Relaxed structures: Ru3Mn on amorphous Al2O3

The learned potential PET-MAD made the oxide and the electrode by melting and quenching. DFT then relaxed the atoms toward forces of 0.1 eV/Å.

A periodic stack of oxide and electrode (Al58Mn23O87Ru69), relaxed in r2SCAN:
237
Lattice="10.5 0 0 0 10.5 0 0 0 26.6667" pbc="T T T"
O 10.386 10.307 0.035
O 7.846 8.551 0.231
Al 10.223 3.472 0.488
O 2.2 6.053 0.554
O 7.238 5.822 0.743
Al 0.558 6.475 0.768
O 1.517 3.328 1.132
O 4.447 4.756 1.185
O 4.604 1.863 1.269
O 9.423 2.045 1.31
O 6.879 3.339 1.414
O 2.76 9.698 1.414
O 10.172 5.055 1.453
Al 5.245 0.066 1.574
O 7.032 0.355 1.574
Al 10.277 0.489 1.681
Al 7.751 1.903 1.88
Al 7.599 9.14 1.909
Al 5.203 3.34 2.007
Al 3.133 5.665 1.953
O 0.592 7.768 2.031
O 5.821 8.775 2.06
O 1.2 1.167 2.378
Al 7.331 6.019 2.496
Al 2.141 8.463 2.475
O 9.312 9.723 2.505
O 3.416 7.288 2.701
O 8.14 7.571 2.769
Al 1.659 2.97 2.886
Al 2.74 0.485 2.998
O 4.501 0.175 3.237
Al 9.911 4.833 3.204
Al 5.038 7.783 3.283
Al 9.775 7.986 3.302
O 2.468 4.749 3.351
O 8.185 4.729 3.366
O 5.83 6.204 3.396
O 7.782 2.008 3.598
O 5.613 3.59 3.708
O 1.889 9.587 3.845
O 2.81 2.08 3.889
O 0.197 3.401 3.851
O 10.263 6.305 3.982
Al 7.421 3.549 4.488
Al 5.239 4.998 4.741
O 5.1 8.649 4.821
Al 5.185 10.432 4.883
O 10.002 0.749 4.974
O 10.194 8.439 5.023
Al 8.233 1.097 5.059
Al 2.64 5.259 5.122
Al 0.652 9.894 5.126
O 4.071 6.304 5.226
O 6.793 0.272 5.384
Al 10.403 2.485 5.411
Al 3.05 2.272 5.656
O 8.664 2.788 5.709
O 3.769 3.927 5.656
O 6.691 4.672 5.706
Al 10.396 6.74 5.711
O 3.916 0.706 5.899
O 1.428 5.967 6.108
Al 4.756 7.625 6.235
O 1.401 2.515 6.264
O 9.036 6.114 6.597
O 1.511 10.107 6.588
O 6.102 6.925 7.034
Al 7.354 5.678 7.057
O 3.792 8.729 7.182
Al 3.117 10.37 7.348
Ru 4.391 3.933 7.761
Ru 0.295 10.026 8.232
Ru 2.364 5.805 8.352
Ru 9.846 6.015 8.611
Mn 3.104 7.912 8.725
Ru 1.165 1.95 8.8
Ru 3.593 2.025 8.847
Ru 6.411 1.523 8.872
Ru 8.646 3.402 8.937
Ru 9.049 0.966 8.963
Ru 5.036 6.316 9.035
Ru 6.187 4.02 9.402
Ru 0.822 7.905 9.366
Ru 8.738 8.51 9.401
Ru 7.644 6.114 9.63
Ru 0.707 4.316 9.731
Ru 4.834 10.383 9.9
Ru 2.161 10.209 9.957
Ru 3.634 4.374 10.146
Ru 6.249 8.218 10.345
Mn 7.532 10.42 10.364
Mn 4.996 2.219 10.713
Mn 3.837 8.241 10.66
Mn 10.071 10 10.768
Ru 10.303 2.108 10.941
Ru 2.11 6.277 10.91
Ru 7.47 2.341 11.087
Ru 8.939 4.47 11.141
Ru 9.905 6.9 11.185
Ru 2.462 2.068 11.251
Mn 4.813 6.151 11.357
Mn 1.514 8.482 11.794
Ru 8.231 8.663 11.914
Ru 7.244 6.231 12.127
Ru 5.99 0.461 12.198
Ru 5.682 4.045 12.169
Ru 0.726 4.494 12.225
Ru 3.504 10.191 12.214
Ru 0.959 0.323 12.542
Ru 8.708 0.64 12.519
Mn 3.496 7.33 12.783
Ru 5.749 8.494 12.852
Ru 3.255 4.678 12.961
Ru 9.297 3.082 13.244
Ru 4.128 2.078 13.318
Ru 1.351 2.631 13.638
Ru 9.503 5.914 13.575
Mn 5.432 6.072 13.735
Ru 10.195 8.64 13.671
Ru 1.437 6.55 13.828
Ru 6.774 2.137 13.955
Ru 2.254 9.018 14.135
Mn 7.385 9.945 14.129
Ru 7.401 4.568 14.221
Ru 7.681 7.535 14.367
Mn 5.094 3.922 14.557
Ru 4.938 10.392 14.556
Ru 10.235 0.77 14.781
Ru 4.395 7.899 15.056
Ru 2.388 0.782 15.242
Mn 0.352 4.654 15.276
Mn 3.467 5.719 15.303
Ru 2.846 3.42 15.409
Mn 10.099 7.198 15.596
Ru 8.974 2.89 15.72
Mn 4.598 1.968 15.985
Mn 8.72 5.394 16.079
Ru 6.197 6.162 16.085
Mn 2.06 7.38 16.137
Ru 8.853 9.349 16.072
Ru 7.089 0.946 16.202
Mn 0.782 9.399 16.211
Mn 0.827 2.465 16.285
Mn 6.691 3.294 16.311
Ru 6.375 8.728 16.372
Mn 3.19 9.39 16.662
Ru 4.711 4.383 17.096
Mn 4.838 10.417 17.135
Ru 2.104 5.063 17.233
Ru 9.836 0.876 17.314
Ru 4.026 6.957 17.483
Ru 8.242 7.213 17.549
Ru 10.114 4.17 17.601
Ru 1.857 0.641 17.737
Ru 0.227 6.761 17.713
Mn 2.999 2.497 17.845
Ru 5.544 1.966 18.108
Ru 7.213 4.911 18.091
Ru 8.07 2.385 18.162
Ru 7.482 10.086 18.207
Ru 9.989 9.065 18.417
Ru 2.047 8.382 18.513
Al 3.862 4.829 19.321
O 4.053 8.32 19.53
O 2.914 3.353 19.639
Al 9.375 5.121 19.871
Al 5.58 9.146 19.928
O 7.609 5.08 20.205
O 8.295 2.397 20.271
O 7.161 10.107 20.33
O 6.632 7.665 20.412
O 1.899 7.613 20.505
O 9.825 8.78 20.544
O 0.057 3.83 20.556
Al 8.107 8.646 20.735
O 4.551 5.465 20.828
Al 6.266 5.991 20.845
O 0.84 1.501 20.969
Al 1.823 3.106 20.971
Al 7.355 1.188 21.093
Al 9.759 2.238 21.31
O 9.977 6.108 21.282
Al 0.38 7.617 21.306
Al 3.385 8.368 21.265
O 4.876 9.51 21.578
O 5.853 1.482 21.903
O 8.841 0.804 22.068
O 2.885 2.072 22.144
O 2.03 4.644 22.077
O 2.349 9.591 22.141
Al 1.761 0.728 22.224
Al 0.247 4.812 22.299
O 8.023 8.622 22.509
Al 3.591 5.397 22.624
Al 4.507 2.238 22.727
O 6.526 6.007 22.652
O 3.58 7.234 22.654
O 10.23 3.139 22.839
O 4.83 3.942 22.953
O 0.548 7.713 23.127
Al 5.46 10.227 23.15
Al 6.91 7.589 23.385
Al 8.684 10.164 23.427
Al 6.372 4.501 23.614
O 7.717 3.348 23.695
Al 1.615 9.022 23.654
O 0.955 0.219 23.77
O 7.037 0.172 23.886
O 10.037 5.357 23.918
O 5.515 8.526 23.927
O 4.567 1.074 24.097
Al 9.734 7.087 24.347
Al 9.491 3.651 24.364
Al 7.497 1.745 24.529
O 3.577 5.721 24.48
Al 4.094 7.492 24.487
O 9.472 9.027 24.529
O 9.165 1.246 24.715
O 7.851 6.968 24.75
O 2.768 8.757 25.013
Al 0.341 0.967 25.283
O 6.059 4.76 25.332
O 0.536 2.852 25.554
O 6.514 2.255 25.843
O 3.764 3.237 25.763
Al 4.838 1.686 25.908
Al 4.374 5.107 25.95
O 2.131 0.959 26.01
O 8.861 3.916 26.046
O 5.062 7.009 26.025
O 10.275 7.287 26.102
Al 9.442 8.884 26.245
Al 2.207 2.704 26.302
Al 6.841 7.133 26.264
Al 3.044 9.967 26.345
Al 7.18 4.118 26.533
O 4.729 10.429 26.483

A periodic stack of oxide and electrode (Al58Mn23O87Ru69), relaxed in r2SCAN:
237
Lattice="10.5 0 0 0 10.5 0 0 0 27.6869" pbc="T T T"
O 9.657 5.056 0.133
O 6.896 4.006 0.17
O 4.183 4.799 0.345
Al 3.459 6.496 0.305
O 4.732 1.869 0.433
Al 6.503 2.318 0.494
O 6.874 6.491 0.474
Al 4.248 0.111 0.704
Al 3.562 3.174 0.733
O 2.449 10.395 0.745
O 1.765 6.591 1.036
Al 1.789 8.573 1.044
Al 8.055 5.265 1.055
Al 6.311 8.153 1.145
Al 0.251 5.795 1.336
O 10.452 8.724 1.288
O 4.608 7.359 1.504
O 0.433 1.602 1.6
O 5.631 9.981 1.655
O 9.285 6.561 2.065
O 6.808 1.948 2.193
O 3.026 3.048 2.424
Al 1.218 2.9 2.506
O 0.844 4.63 2.5
O 8.72 10.264 2.471
O 7.253 8.2 2.627
Al 9.105 8.473 2.646
Al 6.961 0.19 2.722
O 7.974 4.551 2.671
O 2.491 8.522 2.742
Al 3.826 7.317 3.123
Al 9.954 0.958 3.162
Al 7.274 3.151 3.538
O 3.261 5.676 3.472
Al 8.706 5.942 3.728
Al 3.669 3.961 3.884
O 8.57 1.882 3.995
O 0.631 2.165 3.96
Al 1.435 5.52 4.134
O 5.348 3.471 4.241
Al 1.67 8.984 4.244
O 0.262 10.079 4.231
O 9.203 7.726 4.26
O 6.507 10.123 4.305
Al 6.62 8.191 4.359
O 7.007 6.354 4.453
O 4.784 7.931 4.5
O 10.18 5.346 4.644
O 1.589 7.256 4.849
O 2.148 4.037 4.965
O 7.765 3.866 5.192
O 2.775 9.747 5.417
Al 1.05 2.712 5.559
Al 8.482 2.269 5.782
Al 7.005 5.302 5.861
Al 5.381 2.891 6.035
Al 8.915 7.797 6.039
Al 4.042 8.63 6.007
O 7.389 8.612 5.987
O 3.833 2.108 6.086
Al 6.783 10.366 6.085
Al 10.495 10.393 6.07
O 6.726 1.724 6.196
O 8.89 0.557 6.348
O 1.233 1.147 6.37
O 10.023 3.248 6.365
Al 9.887 5.024 6.392
O 10.472 8.635 6.529
O 8.467 6.097 6.572
Al 2.985 0.704 6.688
Al 1.404 7.397 6.697
O 5.155 9.78 6.708
O 5.768 4.519 6.827
O 3.091 7.625 7.088
O 0.525 6.014 7.257
Ru 7.993 0.474 8.507
Ru 6.22 5.234 8.783
Ru 5.202 9.548 8.793
Ru 10.349 7.389 9.016
Ru 2.943 0.176 9.151
Ru 2.781 8.095 9.243
Ru 3.245 2.681 9.576
Mn 8.652 9.259 9.581
Ru 0.616 9.754 9.566
Ru 10.044 1.658 9.735
Ru 3.374 5.348 9.693
Ru 5.255 7.272 9.805
Ru 5.743 1.17 10.018
Ru 7.69 3.336 9.998
Ru 7.717 6.993 10.015
Ru 1.065 3.699 10.521
Ru 5.259 3.863 10.454
Ru 9.417 5.269 10.643
Mn 8.023 1.022 10.83
Ru 1.307 6.399 10.779
Ru 6.723 9.207 10.919
Ru 1.676 1.184 10.979
Ru 4.217 9.836 11.317
Ru 9.774 7.988 11.478
Ru 9.942 0.007 11.734
Ru 3.606 7.169 11.679
Ru 1.78 8.898 11.713
Mn 7.314 4.867 11.839
Ru 3.953 1.988 11.915
Ru 9.358 2.866 11.947
Ru 6.531 2.341 12.126
Ru 3.079 4.653 12.212
Ru 6.132 7.073 12.24
Mn 0.417 4.976 12.493
Mn 1.413 2.929 12.84
Mn 5.75 0.12 12.954
Mn 5.414 4.356 13.106
Ru 8.835 6.356 13.082
Mn 1.355 6.939 13.199
Ru 7.929 9.042 13.184
Ru 2.388 0.474 13.285
Ru 8.083 0.976 13.529
Mn 7.718 3.859 13.848
Ru 3.211 8.653 13.858
Ru 0.029 1.094 13.983
Ru 0.037 8.817 13.961
Ru 3.611 2.968 14.184
Ru 4.196 6.155 14.175
Ru 10.105 3.663 14.349
Mn 6.737 5.931 14.26
Mn 1.928 4.796 14.48
Ru 5.665 8.403 14.584
Ru 6.083 2.188 14.653
Ru 4.315 0.303 14.873
Ru 10.271 6.158 15.132
Ru 8.338 7.91 15.412
Ru 1.518 2.498 15.556
Ru 2.165 6.985 15.657
Ru 1.642 10.298 15.68
Ru 6.966 0.062 15.804
Ru 8.53 2.204 15.813
Ru 5.551 4.393 15.851
Mn 8.271 4.732 15.894
Ru 9.513 10.203 15.934
Mn 6.727 6.474 16.43
Mn 3.703 9.021 16.365
Mn 2.974 4.706 16.493
Mn 0.138 8.168 16.458
Ru 3.935 2.265 16.616
Mn 0.065 4.094 16.667
Mn 5.996 8.654 16.936
Ru 4.394 6.67 17.094
Mn 6.365 2.325 17.204
Mn 5.073 0.237 17.37
Ru 0.259 1.483 17.491
Ru 8.984 6.452 17.543
Ru 1.064 5.776 17.79
Ru 8.314 8.911 17.881
Ru 2.724 0.33 18
Ru 8.71 3.549 18.017
Mn 6.88 4.848 18.011
Ru 2.016 8.144 17.961
Ru 8.256 1.026 18.096
Ru 2.075 3.1 18.131
Ru 4.703 4.1 18.316
Ru 0.083 9.702 18.299
Ru 4.353 8.772 18.672
Ru 6.601 7.232 18.759
Mn 4.592 1.809 18.885
Mn 2.994 5.77 18.886
Ru 6.495 10.249 19.19
Ru 6.673 2.391 19.622
O 1.008 2.924 20.545
O 4.227 9.106 20.712
O 7.324 7.347 20.784
O 2.643 5.537 20.865
Al 6.82 5.438 21.022
O 1.205 10.281 20.972
Al 1.299 6.833 21.111
Al 0.512 1.423 21.24
O 6.71 3.628 21.248
Al 5.647 8.116 21.177
O 10.255 7.737 21.395
O 5.27 6.282 21.482
Al 2.75 9.633 21.462
O 9.497 0.605 21.601
Al 1.647 4.128 21.581
Al 8.603 7.361 21.962
O 2.328 7.972 22.04
Al 10.214 9.506 22.038
Al 4.063 5.189 22.131
O 3.083 3.679 22.459
O 0.797 5.445 22.52
O 7.346 1.108 22.554
O 7.933 5.815 22.58
O 5.91 9.235 22.569
Al 6.486 2.641 22.796
O 3.085 0.085 22.934
O 8.618 8.862 22.857
Al 9.03 1.629 23.137
O 0.429 1.892 23.069
O 5.32 4.186 23.295
Al 7.403 10.04 23.404
O 5.098 1.626 23.543
O 0.623 9.706 23.565
Al 4.78 10.258 23.618
O 8.028 3.207 23.668
O 3.729 6.149 23.661
Al 2.816 7.638 23.67
Al 3.926 2.885 23.812
Al 1.583 0.73 24.018
Al 7.884 4.907 24.115
Al 0.58 5.788 24.256
O 3.85 8.781 24.521
O 8.762 0.56 24.583
O 2.53 2.109 24.63
O 1.335 7.361 24.593
Al 4.869 5.294 24.724
O 6.278 10.022 24.821
O 9.422 5.401 24.87
Al 0.589 8.993 25.181
O 3.929 3.952 25.396
O 6.549 5.27 25.365
O 1.19 4.689 25.584
O 1.38 0.048 25.791
Al 2.313 3.353 25.812
Al 8.912 1.31 26.159
O 9.8 2.749 26.177
Al 10.02 4.407 26.233
O 9.93 8.312 26.219
Al 4.085 8.377 26.179
O 4.644 6.63 26.391
Al 6.575 10.143 26.517
O 7.234 1.258 26.941
O 4.902 9.716 26.971
Al 5.912 5.383 27.148
O 9.835 0.351 27.325
O 2.776 8.086 27.266
O 2.143 2.633 27.429
Al 1.091 0.93 27.623
O 7.521 9.053 27.591
Al 9.356 9.179 27.562

A periodic stack of oxide and electrode (Al58Mn23O87Ru69), relaxed in r2SCAN:
237
Lattice="10.5 0 0 0 10.5 0 0 0 27.3988" pbc="T T T"
O 6.762 3.893 0.102
O 10.253 7.293 0.226
Al 5.837 8.464 0.341
O 5.888 10.192 0.255
Al 5.077 3.903 0.354
O 0.416 1.548 0.608
Al 0.586 3.325 0.807
Al 2.389 5.3 0.775
O 7.565 8.092 0.8
Al 5.735 1.173 1.068
O 4.238 8.201 1.093
O 0.695 9.407 1.243
Al 7.856 3.478 1.354
O 2.209 3.615 1.564
O 7.407 1.723 1.706
O 9.598 3.79 1.664
O 1.712 6.466 1.919
Al 0.364 7.696 1.936
Al 0.878 0.492 2.001
O 4.745 4.051 2.139
O 4.763 1.434 2.547
O 6.034 6.95 2.533
O 7.521 4.678 2.609
O 9.292 6.837 2.596
Al 7.704 7.707 2.607
O 2.352 1.036 2.748
Al 3.368 2.797 2.672
Al 4.448 7.778 2.772
Al 8.205 0.68 2.913
Al 5.867 5.185 2.919
O 9.985 0.649 3.058
Al 9.342 5.058 3.125
O 7.665 9.492 3.111
Al 3.799 0.323 3.521
O 0.582 4.946 3.704
Al 1.812 6.333 3.743
O 3.639 6.503 3.655
O 0.938 7.944 3.787
O 4.384 9.183 3.916
O 2.9 3.326 4.377
O 8.098 1.218 4.604
O 5.747 5.274 4.646
O 7.598 7.479 4.627
Al 10.079 0.799 4.866
O 8.664 4.772 4.855
Al 7.763 9.206 4.915
Al 1.254 3.898 4.989
O 3.793 0.994 5.108
O 0.003 2.507 5.112
Al 7.314 5.87 5.269
Al 0.464 8.749 5.313
O 9.403 9.614 5.345
Al 4.149 5.93 5.397
O 1.179 10.415 5.403
O 2.264 5.732 5.455
Al 3.878 2.71 5.844
Al 4.87 9.09 5.797
O 6.447 10.049 5.795
Al 7.003 1.404 6.01
Al 9.354 3.59 6.045
O 5.689 2.588 6.052
O 4.787 7.39 6.188
Al 2.572 0.468 6.351
O 0.328 4.489 6.479
O 4.195 4.49 6.569
O 0.671 7.606 6.582
O 8.175 2.537 6.865
O 7.034 5.452 6.918
Al 1.238 5.951 6.933
O 3.678 9.725 6.924
O 2.651 2.093 7.047
Al 5.87 4.056 7.189
Mn 7.325 6.458 8.486
Ru 3.39 4.924 8.71
Ru 4.922 7.487 8.67
Ru 1.049 7.807 8.699
Mn 4.099 9.957 8.775
Ru 1.966 1.108 9.019
Ru 7.612 2.426 8.962
Ru 7.101 8.835 9.132
Ru 4.377 2.622 9.19
Ru 0.709 5.228 9.381
Ru 10.312 10.306 9.518
Ru 5.994 0.49 9.596
Ru 6.055 4.551 9.588
Ru 9.293 7.638 9.564
Ru 8.662 5.071 9.827
Ru 10.143 2.713 9.918
Ru 2.126 3.318 10.243
Ru 2.146 9.293 10.237
Ru 3.159 6.769 10.311
Ru 6.376 6.963 10.72
Ru 8.409 0.782 10.794
Ru 3.727 0.838 10.909
Ru 4.656 8.812 10.892
Mn 0.761 6.892 11.012
Ru 5.945 2.516 11.199
Mn 8.218 3.196 11.242
Mn 4.184 4.276 11.172
Ru 1.2 0.863 11.49
Ru 7.774 8.943 11.595
Mn 10.482 4.58 11.675
Ru 10.279 8.975 11.729
Ru 8.9 6.635 11.927
Ru 6.785 4.903 12.029
Ru 2.236 5.297 12.266
Ru 6.009 0.179 12.376
Ru 9.858 2.189 12.527
Ru 2.557 8.139 12.466
Mn 2.349 2.897 12.575
Ru 4.518 6.395 12.597
Ru 3.075 0.13 13.315
Ru 4.462 2.337 13.25
Ru 8.419 0.18 13.439
Ru 6.807 7.348 13.443
Ru 7.173 2.635 13.538
Ru 8.877 4.554 13.551
Ru 0.445 6.906 13.567
Ru 4.809 8.792 13.748
Mn 8.924 8.385 13.95
Ru 0.646 9.793 13.902
Ru 0.903 4.09 14.145
Mn 1.479 1.6 14.344
Ru 3.699 4.573 14.318
Ru 6.233 5.004 14.387
Mn 5.338 0.508 14.77
Mn 2.564 8.191 14.81
Ru 9.615 2.21 14.957
Ru 7.003 9.176 15.435
Ru 2.043 6.011 15.503
Ru 4.642 6.776 15.455
Ru 9.756 5.81 15.624
Mn 7.586 6.638 15.553
Ru 5.209 2.981 15.664
Mn 3.335 1.22 15.767
Ru 7.346 1.347 15.83
Ru 0.155 8.091 15.944
Ru 9.378 10.294 15.85
Ru 7.929 3.887 16.013
Mn 1.943 9.898 16.005
Mn 2.366 3.232 16.239
Ru 4.367 9.251 16.233
Mn 0.852 1.438 16.513
Ru 0.097 3.754 16.761
Mn 3.976 4.85 16.932
Mn 6.078 5.246 16.958
Mn 6.299 7.597 17.224
Mn 5.369 0.79 17.268
Ru 2.248 7.997 17.488
Ru 8.579 8.121 17.496
Ru 9.215 1.744 17.715
Mn 1.394 5.62 17.705
Mn 3.973 2.47 17.763
Ru 7.584 10.338 17.849
Ru 6.568 2.904 17.882
Ru 0.366 9.883 17.88
Ru 2.999 0.237 17.984
Ru 8.261 5.536 17.969
Ru 4.237 6.926 18.208
Ru 1.533 2.33 18.547
Ru 5.377 9.473 18.622
Mn 2.622 4.431 18.664
Ru 10.462 7.074 18.741
Ru 10.182 4.372 19.047
Al 7.671 3.858 20.062
O 9.248 3.134 20.492
O 2.492 4.847 20.508
Al 2.464 6.596 20.534
O 4.031 7.411 20.524
O 1.075 7.691 20.496
O 6.274 2.761 20.632
O 5.626 9.98 20.684
O 1.248 2.174 21.046
Al 8.96 6.656 20.952
Al 6.505 0.988 21.076
O 7.637 5.403 21.063
O 8.444 8.258 21.346
Al 4.383 8.94 21.317
Al 1.219 9.208 21.319
O 2.866 9.949 21.303
O 10.481 10.433 21.268
Al 9.908 1.747 21.383
O 8.199 0.792 21.472
Al 2.181 3.594 21.624
O 3.621 2.536 21.734
Al 2.547 1.112 21.812
Al 8.931 9.754 21.942
Al 5.283 3.088 22.246
O 5.043 5.104 22.309
O 2.398 6.49 22.422
O 5.693 1.259 22.639
Al 6.789 5.213 22.567
O 9.819 6.271 22.562
O 7.073 3.532 22.995
Al 4.056 6.455 22.979
O 4.633 8.271 23.036
O 0.998 8.697 23.021
O 9.942 2.329 23.125
Al 0.857 6.941 23.151
O 1.776 0.801 23.385
O 1.895 3.742 23.378
O 9.254 9.91 23.726
O 7.261 6.341 23.773
Al 8.468 2.944 23.952
Al 1.023 2.26 24.2
O 4.809 3.141 24.169
Al 0.565 10.055 24.157
Al 5.785 1.681 24.323
Al 9.14 5.974 24.296
Al 3.286 3.925 24.533
Al 4.882 9.348 24.537
O 3.759 5.714 24.63
O 7.516 1.528 24.799
O 9.022 4.328 24.805
O 0.413 6.384 24.767
O 6.689 9.214 24.787
O 4.609 0.541 25.04
Al 8.171 10.365 25.049
Al 6.953 7.441 25.072
O 0.194 1.096 25.283
O 2.495 2.646 25.524
O 8.592 7.288 25.597
O 3.783 8.468 25.563
O 0.934 9.203 25.723
Al 3.998 6.67 26.151
Al 3.492 1.348 26.259
O 5.756 7.19 26.351
Al 0.678 6.369 26.465
Al 2.436 8.882 26.64
O 9.039 9.95 26.576
Al 0.37 0.152 26.775
O 2.309 7.019 26.839
O 2.506 0.124 27.011
Al 8.907 8.229 27.059
O 0.965 4.757 27.158
O 3.946 5.162 27.246
O 4.655 2.198 27.361

A periodic stack of oxide and electrode (Al58Mn23O87Ru69), relaxed in r2SCAN:
237
Lattice="10.5 0 0 0 10.5 0 0 0 27.7657" pbc="T T T"
O 1.975 1.696 0.066
O 4.613 2.958 0.245
O 7.974 9.846 0.258
Al 3.803 1.392 0.385
O 5.786 7.565 0.507
Al 2.154 5.598 0.639
Al 9.884 9.792 0.646
O 7.302 1.976 0.685
Al 9.318 5.583 0.664
O 5.241 0.188 0.837
Al 6.216 3.331 0.787
Al 4.717 9.002 0.814
O 10.003 1.012 0.934
O 8.758 3.88 0.948
O 1.272 9.717 0.92
O 0.47 5.272 1.099
O 2.339 7.232 1.279
Al 6.992 0.321 1.395
O 8.24 6.679 1.459
Al 1.283 0.968 1.582
Al 8.976 2.212 1.701
Al 6.515 6.415 1.711
O 5.764 4.795 1.8
O 2.603 4.567 2.102
O 9.658 8.788 2.06
O 3.066 1.342 2.201
O 4.077 8.921 2.462
O 0.267 2.632 2.573
Al 0.882 4.31 2.601
O 6.82 9.478 2.707
Al 4.215 4.724 2.791
O 7.917 1.275 2.862
Al 2.968 7.615 2.878
Al 8.153 8.147 2.861
O 6.757 7.024 3.345
O 0.732 0.214 3.447
O 4.159 6.379 3.407
Al 0.197 9.013 3.492
Al 5.266 9.55 3.654
Al 3.7 1.889 3.757
O 5.196 0.798 4.032
O 4.518 3.479 3.955
O 0.243 4.891 4.037
O 1.625 7.952 3.975
Al 0.524 1.817 4.2
O 9.213 8.316 4.311
Al 7.01 1.218 4.385
Al 5.498 6.903 4.584
O 2.179 2.412 4.669
O 6.894 2.857 4.971
O 5.028 8.501 4.995
O 9.562 1.94 5.157
O 5.853 5.537 5.586
Al 5.487 3.767 5.687
Al -0.001 5.098 5.727
O 2.44 5.561 5.665
Al 1.813 7.206 5.711
O 7.571 0.348 5.852
Al 2.485 3.8 5.968
Al 9.211 7.935 6.032
Al 8.232 3.141 6.127
O 8.784 4.811 6.068
O 0.118 6.826 6.154
Al 9.295 0.666 6.494
O 4.045 3.17 6.546
O 7.7 7.347 6.601
O 2.25 8.677 6.601
O 9.914 9.456 6.57
O 0.812 3.755 6.665
Al 7.3 5.663 6.786
O 6.732 3.881 7.144
O 0.588 0.951 7.215
O 8.911 2.218 7.505
Al 1.025 9.66 7.456
Ru 6.213 10.439 7.452
Ru 4.121 9.153 7.762
Al 0.214 2.582 7.938
Ru 4.499 1.761 8.301
Ru 6.706 8.38 8.872
Ru 7.249 1.849 8.953
Ru 6.433 4.535 9.079
Ru 3.915 7.313 9.36
Ru 9.805 8.362 9.447
Mn 3.304 10.281 9.441
Ru 0.781 0.454 9.573
Ru 3.952 4.654 9.837
Ru 8.198 6.255 9.785
Ru 1.377 3.585 9.902
Mn 1.657 8.64 9.909
Ru 5.741 0.042 10.001
Mn 3.02 1.995 10.136
Ru 8.501 10.387 10.065
Ru 1.796 6.138 10.209
Mn 5.311 2.559 10.286
Mn 5.876 6.689 10.44
Ru 9.605 2.05 10.737
Mn 7.9 3.855 10.725
Ru 10.034 4.69 11.171
Ru 7.648 8.248 11.235
Ru 4.032 8.814 11.406
Mn 9.975 7.117 11.465
Mn 10.463 9.497 11.499
Ru 7.09 1.708 11.634
Ru 2.11 0.171 11.66
Ru 5.742 4.432 11.772
Mn 3.767 6.198 11.774
Mn 1.839 7.843 11.867
Ru 4.367 1.247 12.095
Mn 1.051 2.76 12.141
Ru 3.353 3.664 12.154
Ru 7.725 5.898 12.288
Ru 1.565 5.362 12.726
Ru 5.937 10.01 12.691
Ru 8.494 10.156 12.778
Ru 5.756 7.517 12.862
Ru 9.128 2.975 13.015
Ru 0.19 0.8 13.186
Mn 8.673 7.894 13.57
Mn 2.591 1.8 13.694
Ru 0.463 8.043 13.706
Ru 9.61 5.491 13.842
Ru 3.087 7.174 13.871
Ru 5.062 2.855 13.969
Ru 2.89 9.682 13.976
Ru 7.24 1.436 14.155
Ru 5.3 5.494 14.216
Ru 0.759 3.53 14.541
Ru 7.358 3.997 14.628
Mn 4.92 0.503 14.69
Ru 3.127 4.4 14.826
Ru 7.107 9.371 14.814
Ru 1.196 6.026 15.246
Ru 7.331 6.666 15.23
Ru 9.607 9.678 15.279
Ru 9.447 1.894 15.392
Ru 4.858 8.228 15.356
Ru 1.258 0.709 15.538
Mn 9.706 7.115 15.947
Ru 1.422 8.641 15.974
Ru 3.469 2.193 16.084
Ru 9.522 4.588 16.216
Mn 3.418 10.208 16.239
Ru 6.073 2.162 16.3
Mn 3.606 6.488 16.278
Mn 7.827 0.467 16.61
Ru 4.772 4.453 16.836
Mn 5.738 10.035 16.766
Mn 7.197 4.523 17.036
Ru 0.635 2.724 17.132
Ru 7.759 8.56 17.147
Ru 2.139 4.539 17.257
Mn 6.013 6.795 17.371
Ru 10.067 0.429 17.623
Ru 8.464 2.542 17.693
Ru 1.414 6.864 17.742
Mn 10.103 8.524 17.747
Ru 8.461 6.234 17.866
Ru 3.165 8.685 18.016
Ru 2.177 0.741 18.058
Ru 4.691 0.953 18.303
Ru 3.958 6.255 18.584
Ru 7.08 0.366 18.721
Ru 6.2 2.998 18.724
Ru 3.502 3.07 18.736
Ru 5.564 8.6 18.687
Mn 1.069 9.193 18.996
Ru 6.192 5.429 19.321
O 9.058 5.742 19.687
Al 9.981 7.2 20.293
Al 9.862 4.453 20.56
O 3.21 3.549 20.723
O 0.694 8.524 20.676
O 0.204 2.892 20.829
O 0.486 5.742 21.097
Al 4.582 4.667 21.174
O 6.71 6.024 21.26
O 8.742 7.925 21.421
O 8.711 0.588 21.456
Al 1.873 2.646 21.473
O 8.545 3.779 21.651
Al 9.356 2.134 21.773
O 1.954 0.972 21.87
O 3.58 5.985 22.004
Al 1.841 5.585 22.198
Al 8.928 9.549 22.195
Al 1.286 8.788 22.286
Al 7.262 4.76 22.354
Al 7.216 7.387 22.356
O 2.996 9.142 22.362
O 5.686 3.934 22.533
Al 3.311 0.42 22.797
O 1.732 3.892 22.823
O 5.488 7.802 22.947
Al 3.712 7.583 23.007
O 1.583 7.142 23.097
O 7.523 9.094 23.199
O 10.462 9.544 23.155
O 3.74 2.137 23.297
O 9.692 2.18 23.527
O 7.8 6.012 23.58
Al 5.345 2.701 23.826
Al 5.947 9.228 23.918
O 4.559 10.305 23.948
O 6.826 1.931 24.244
Al 2.824 3.585 24.271
Al 10.465 3.344 24.648
O 10.302 5.097 24.563
Al 8.436 1.541 24.672
O 2.517 5.378 24.703
Al 1.008 6.455 24.772
O 10.125 7.588 24.805
O 3.519 7.942 24.799
Al 10.459 9.397 25
O 4.447 3.579 25.109
Al 8.866 6.34 25.062
O 1.544 2.683 25.203
O 8.829 10.393 25.199
O 1.512 10.203 25.391
Al 3.953 9.612 25.615
O 5.776 9.056 25.736
O 9.131 2.765 25.828
O 5.141 6.108 25.949
Al 3.363 6.467 25.863
O 7.772 7.564 25.988
Al 2.013 1.217 26.142
O 3.73 0.759 26.366
Al 8.304 9.201 26.439
O 1.665 7.006 26.516
Al 6.095 7.442 26.454
Al 4.82 4.351 26.629
O 8.968 5.425 26.702
O 10.07 8.997 26.849
Al 8.3 3.795 26.934
O 6.59 4.147 27.016
O 3.352 5.194 27.25
O 3.554 8.804 27.266
Al 1.853 8.394 27.684
